Relaxed structures: P3221 SiO2(10-10) on P63/mmc MoS2(0001)

2 cells of SiO2(10-10) on 6 of MoS2(0001), with [0001] along [1-100]; the film is strained by +2.2% and −2.3% in the plane and −0.1% along its normal. The learned potential PET-MAD placed the film on the substrate, for up to three pairs of terminations. DFT then relaxed up to 6 Å on each side of the interface, with the rest of the substrate held and the rest of the film rigid, and the same atoms of each slab alone.

The strained slab of P3221 SiO2(10-10) alone (60 O and 30 Si atoms), relaxed in r2SCAN+rVV10:
90
Lattice="0 5.4989 0 -9.5243 0 0 0 0 35.84" pbc="T T F"
O -0.668 5.101 7.331
O -3.6 0.445 7.913
O -1.218 2.506 7.997
O -5.816 3.936 8.015
Si -0.42 3.949 8.312
Si -2.593 1.772 8.457
O -8.35 3.284 8.483
Si -4.288 4.564 8.541
O -3.547 3.132 8.566
Si -6.864 2.924 8.665
O -6.516 1.567 9.445
O -2.245 1.202 9.91
O -0.537 4.564 9.903
O -4.814 5.01 10.016
Si -1.069 0.403 10.654
Si -5.747 0.658 10.655
O -9.499 1.509 11.213
O -4.841 1.802 11.283
O -6.641 5.354 11.758
O -1.887 5.396 11.947
O -7.584 2.945 12.357
O -2.78 2.917 12.41
Si -9.056 2.269 12.587
Si -4.239 2.322 12.669
Si -6.644 4.151 12.922
Si -1.882 4.151 12.922
O -5.179 3.529 13.158
O -0.417 3.529 13.158
O -9.015 1.106 13.722
O -4.253 1.106 13.722
O -7.172 4.777 14.31
O -2.41 4.777 14.31
Si -8.092 0.478 14.885
Si -3.329 0.478 14.885
O -7.177 1.682 15.461
O -2.415 1.682 15.461
O -9.013 5.347 16.048
O -4.251 5.347 16.048
O -5.179 2.925 16.615
O -0.417 2.925 16.615
Si -6.645 2.304 16.85
Si -1.883 2.304 16.85
Si -9.025 4.151 17.138
Si -4.263 4.151 17.138
O -7.56 3.529 17.374
O -2.798 3.529 17.374
O -6.634 1.106 17.937
O -1.872 1.106 17.937
O -4.791 4.777 18.526
O -0.029 4.777 18.526
Si -5.711 0.478 19.101
Si -0.948 0.478 19.101
O -4.796 1.682 19.677
O -0.034 1.682 19.677
O -6.632 5.347 20.264
O -1.87 5.347 20.264
O -7.56 2.925 20.83
O -2.798 2.925 20.83
Si -9.026 2.304 21.066
Si -4.264 2.304 21.066
Si -6.644 4.151 21.353
Si -1.882 4.151 21.353
O -5.179 3.529 21.589
O -0.417 3.529 21.589
O -9.015 1.106 22.153
O -4.253 1.106 22.153
O -7.181 4.77 22.742
O -2.419 4.77 22.742
Si -8.104 0.466 23.316
Si -3.342 0.466 23.316
O -7.189 1.646 23.932
O -2.427 1.646 23.932
O -9.04 5.339 24.473
O -4.278 5.339 24.473
O -5.175 2.899 25.017
O -0.413 2.899 25.017
Si -6.647 2.305 25.294
Si -1.884 2.305 25.294
Si -9.043 4.133 25.548
Si -4.281 4.133 25.548
O -7.569 3.533 25.794
O -2.807 3.533 25.794
O -6.562 1.15 26.435
O -1.8 1.15 26.435
O -4.867 4.734 26.931
O -0.105 4.734 26.931
Si -5.471 0.612 27.501
Si -0.709 0.612 27.501
O -5.033 1.3 28.767
O -0.271 1.3 28.767

The interface (24 Mo, 60 O, 48 S and 30 Si atoms), relaxed in r2SCAN+rVV10:
162
Lattice="0 5.4989 0 -9.5243 0 0 0 0 57.6" pbc="T T F"
S -7.938 0.918 7.001
S -4.763 0.918 7.001
S -1.589 0.918 7.001
S -6.351 3.667 7.001
S -3.176 3.667 7.001
S -0.001 3.667 7.001
Mo -6.352 1.833 8.556
Mo -3.177 1.833 8.556
Mo -0.002 1.833 8.556
Mo -7.939 4.583 8.556
Mo -4.764 4.583 8.556
Mo -1.59 4.583 8.556
S -7.939 0.918 10.112
S -4.764 0.918 10.112
S -1.589 0.918 10.112
S -6.352 3.668 10.112
S -3.177 3.668 10.112
S -0.002 3.668 10.112
S -6.349 1.833 13.162
S -3.175 1.833 13.162
S 0 1.833 13.162
S -7.937 4.582 13.162
S -4.762 4.582 13.162
S -1.587 4.582 13.162
Mo -7.937 0.916 14.717
Mo -4.762 0.916 14.717
Mo -1.587 0.916 14.717
Mo -6.349 3.666 14.717
Mo -3.175 3.666 14.717
Mo 0 3.666 14.717
S -6.349 1.833 16.273
S -3.175 1.833 16.273
S 0 1.833 16.273
S -7.937 4.582 16.273
S -4.762 4.582 16.273
S -1.587 4.582 16.273
S -7.937 0.916 19.363
S -4.762 0.916 19.363
S -1.587 0.916 19.363
S -6.349 3.666 19.363
S -3.175 3.666 19.363
S 0 3.666 19.363
Mo -6.349 1.833 20.919
Mo -3.175 1.833 20.919
Mo 0 1.833 20.919
Mo -7.937 4.582 20.919
Mo -4.762 4.582 20.919
Mo -1.587 4.582 20.919
S -7.937 0.916 22.474
S -4.762 0.916 22.474
S -1.587 0.916 22.474
S -6.349 3.666 22.474
S -3.175 3.666 22.474
S 0 3.666 22.474
S -6.346 1.829 25.511
S -3.136 1.811 25.49
S -4.747 4.575 25.478
S -1.536 4.587 25.549
S -9.489 1.853 25.553
S -7.931 4.594 25.566
Mo -4.734 0.909 27.044
Mo -3.172 3.639 27.028
Mo -7.909 0.933 27.114
Mo -1.563 0.941 27.095
Mo -9.492 3.658 27.131
Mo -6.31 3.666 27.061
S -6.29 1.848 28.602
S -3.178 1.834 28.628
S -4.708 4.571 28.583
S -1.648 4.582 28.609
S -9.501 1.839 28.663
S -7.86 4.58 28.697
O -5.784 0.334 30.693
O -0.576 0.451 30.851
Si -1.615 4.834 31.013
Si -6.746 4.715 31.106
O -6.307 3.177 31.292
O -1.31 3.265 31.263
O -3.02 5.207 31.73
O -7.955 5.053 32.092
O -4.16 2.041 32.41
O -8.843 2.088 32.62
Si -5.652 2.573 32.665
Si -0.828 2.628 32.685
Si -3.227 0.823 32.913
Si -7.994 0.82 33.119
O -6.5 1.382 33.344
O -1.801 1.489 33.281
O -5.657 3.843 33.685
O -0.866 3.921 33.686
O -3.809 0.118 34.244
O -8.545 0.202 34.492
Si -9.499 4.468 34.916
Si -4.753 4.461 34.876
O -8.621 3.229 35.463
O -3.856 3.25 35.465
O -5.689 5.077 36.052
O -0.927 5.077 36.052
O -6.617 1.999 36.619
O -1.855 1.999 36.619
Si -8.084 2.621 36.854
Si -3.321 2.621 36.854
Si -5.702 0.774 37.142
Si -0.939 0.774 37.142
O -8.998 1.395 37.377
O -4.236 1.395 37.377
O -8.072 3.819 37.941
O -3.31 3.819 37.941
O -6.229 0.147 38.529
O -1.467 0.147 38.529
Si -7.149 4.446 39.104
Si -2.387 4.446 39.104
O -6.234 3.243 39.681
O -1.472 3.243 39.681
O -8.07 5.077 40.267
O -3.308 5.077 40.267
O -8.998 1.999 40.834
O -4.236 1.999 40.834
Si -5.703 2.621 41.069
Si -0.94 2.621 41.069
Si -8.083 0.774 41.357
Si -3.32 0.774 41.357
O -6.617 1.395 41.593
O -1.855 1.395 41.593
O -5.691 3.819 42.156
O -0.929 3.819 42.156
O -8.611 0.147 42.745
O -3.848 0.147 42.745
Si -4.768 4.446 43.32
Si -0.006 4.446 43.32
O -8.616 3.243 43.896
O -3.853 3.243 43.896
O -5.689 5.077 44.483
O -0.927 5.077 44.483
O -6.617 1.999 45.05
O -1.855 1.999 45.05
Si -8.084 2.621 45.285
Si -3.321 2.621 45.285
Si -5.699 0.766 45.574
Si -0.937 0.766 45.574
O -8.998 1.399 45.826
O -4.235 1.399 45.826
O -8.106 3.842 46.357
O -3.344 3.842 46.357
O -6.197 0.084 46.945
O -1.435 0.084 46.945
Si -7.167 4.436 47.534
Si -2.405 4.436 47.534
O -6.483 3.165 48.219
O -1.721 3.165 48.219
O -8.066 5.213 48.656
O -3.303 5.213 48.656
O -5.055 1.483 49.441
O -0.293 1.483 49.441
Si -8.368 0.955 49.561
Si -3.606 0.955 49.561
Si -6.028 2.799 49.782
Si -1.266 2.799 49.782
O -7.332 1.845 50.32
O -2.57 1.845 50.32
O -5.501 3.973 50.609
O -0.739 3.973 50.609

The strained slab of P3221 SiO2(10-10) alone (60 O and 30 Si atoms), relaxed in r2SCAN+rVV10:
90
Lattice="0 5.4989 0 -9.5243 0 0 0 0 34.56" pbc="T T F"
O -1.456 0.032 7.047
O -5.776 0.289 7.599
Si -2.03 4.65 8.128
Si -6.617 4.762 8.322
O -6.25 3.225 8.606
O -1.49 3.207 8.592
O -7.954 5.119 9.162
O -3.177 5.07 9.187
O -8.962 2.022 9.771
O -4.185 2.003 9.777
Si -5.664 2.59 9.975
Si -0.919 2.611 9.979
Si -8.05 0.802 10.281
Si -3.273 0.772 10.271
O -1.801 1.377 10.532
O -6.576 1.393 10.561
O -5.658 3.827 11.039
O -0.914 3.826 11.055
O -8.589 0.138 11.644
O -3.817 0.136 11.649
Si -9.508 4.441 12.223
Si -4.742 4.442 12.222
O -8.592 3.239 12.801
O -3.832 3.236 12.802
O -5.659 5.078 13.389
O -0.896 5.078 13.389
O -6.586 2.001 13.955
O -1.824 2.001 13.955
Si -8.053 2.622 14.191
Si -3.291 2.622 14.191
Si -5.671 0.775 14.478
Si -0.909 0.775 14.478
O -8.967 1.397 14.714
O -4.205 1.397 14.714
O -8.041 3.82 15.278
O -3.279 3.82 15.278
O -6.199 0.148 15.866
O -1.437 0.148 15.866
Si -7.118 4.447 16.441
Si -2.356 4.447 16.441
O -6.204 3.244 17.017
O -1.441 3.244 17.017
O -8.04 5.078 17.604
O -3.277 5.078 17.604
O -8.968 2.001 18.171
O -4.205 2.001 18.171
Si -5.672 2.622 18.406
Si -0.91 2.622 18.406
Si -8.052 0.775 18.694
Si -3.29 0.775 18.694
O -6.586 1.397 18.93
O -1.824 1.397 18.93
O -5.66 3.82 19.493
O -0.898 3.82 19.493
O -8.58 0.148 20.082
O -3.818 0.148 20.082
Si -9.499 4.447 20.657
Si -4.737 4.447 20.657
O -8.585 3.244 21.233
O -3.822 3.244 21.233
O -5.659 5.078 21.82
O -0.896 5.078 21.82
O -6.586 2.001 22.386
O -1.824 2.001 22.386
Si -8.053 2.622 22.622
Si -3.291 2.622 22.622
Si -5.668 0.767 22.91
Si -0.906 0.767 22.91
O -8.967 1.4 23.163
O -4.205 1.4 23.163
O -8.075 3.843 23.694
O -3.313 3.843 23.694
O -6.166 0.085 24.282
O -1.404 0.085 24.282
Si -7.136 4.438 24.871
Si -2.374 4.438 24.871
O -6.452 3.166 25.556
O -1.69 3.166 25.556
O -8.035 5.214 25.993
O -3.273 5.214 25.993
O -5.024 1.484 26.778
O -0.262 1.484 26.778
Si -8.337 0.956 26.898
Si -3.575 0.956 26.898
Si -5.997 2.8 27.119
Si -1.235 2.8 27.119
O -7.301 1.846 27.656
O -2.539 1.846 27.656
O -5.471 3.974 27.946
O -0.708 3.974 27.946
